Relaxed surfaces of SiAsSe (Pnna)

Miller indices refer to the conventional cell with roughly a = 4.9 Å, b = 9.8 Å, c = 11.3 Å. A slab's termination, or an adsorbate's site, needn't be the most stable one. Unless it was free, the lattice is the bulk crystal's, which may come from another functional.

A (001) slab (8 As, 8 Se and 8 Si atoms), relaxed in r2SCAN+rVV10:
24
Lattice="4.9078 0 0 0 9.7524 0 0 0 22.8587" pbc="T T F"
Se 4.611 3.38 6.748
Se 2.751 6.372 6.748
As 2.111 0.867 7.004
As 0.343 8.885 7.004
Si 3.681 4.876 8.189
Si 1.003 2.437 8.38
Si 1.451 7.316 8.38
Si 3.681 0 8.576
As 2.109 4.007 9.762
As 0.345 5.745 9.762
Se 4.609 1.499 10.015
Se 2.753 8.254 10.015
Se 2.155 1.499 12.844
Se 0.299 8.254 12.844
As 4.563 4.007 13.096
As 2.798 5.745 13.096
Si 1.227 0 14.283
Si 3.457 2.437 14.478
Si 3.905 7.316 14.478
Si 1.227 4.876 14.67
As 4.565 0.867 15.855
As 2.797 8.885 15.855
Se 2.157 3.38 16.111
Se 0.297 6.372 16.111

A (001) slab (16 As, 16 Se and 16 Si atoms), relaxed in r2SCAN+rVV10 with the first 24 atoms held:
48
Lattice="4.9078 0 0 0 9.7524 0 0 0 34.3714" pbc="T T F"
Se 2.127 1.495 12.706
Se 0.327 8.258 12.706
As 4.55 4.002 12.921
As 2.812 5.751 12.921
Si 1.227 0 14.153
Si 3.446 2.438 14.308
Si 3.915 7.314 14.308
Si 1.227 4.876 14.462
As 4.55 0.874 15.694
As 2.812 8.878 15.694
Se 2.127 3.381 15.909
Se 0.327 6.371 15.909
Se 4.581 3.381 18.463
Se 2.781 6.371 18.463
As 2.096 0.874 18.678
As 0.358 8.878 18.678
Si 3.681 4.876 19.91
Si 0.992 2.438 20.064
Si 1.462 7.314 20.064
Si 3.681 0 20.218
As 2.096 4.002 21.45
As 0.358 5.751 21.45
Se 4.581 1.495 21.665
Se 2.781 8.258 21.665
Se 4.611 3.381 6.609
Se 2.75 6.371 6.609
As 2.11 0.868 6.865
As 0.344 8.885 6.865
Si 3.681 4.876 8.051
Si 1 2.436 8.243
Si 1.453 7.316 8.243
Si 3.681 0 8.436
As 2.109 4.007 9.625
As 0.345 5.746 9.625
Se 4.606 1.498 9.877
Se 2.756 8.254 9.877
Se 2.152 1.498 24.495
Se 0.302 8.254 24.495
As 4.562 4.007 24.746
As 2.799 5.746 24.746
Si 1.227 0 25.935
Si 3.454 2.436 26.129
Si 3.907 7.316 26.129
Si 1.227 4.876 26.32
As 4.564 0.868 27.507
As 2.798 8.885 27.507
Se 2.157 3.381 27.762
Se 0.296 6.371 27.762
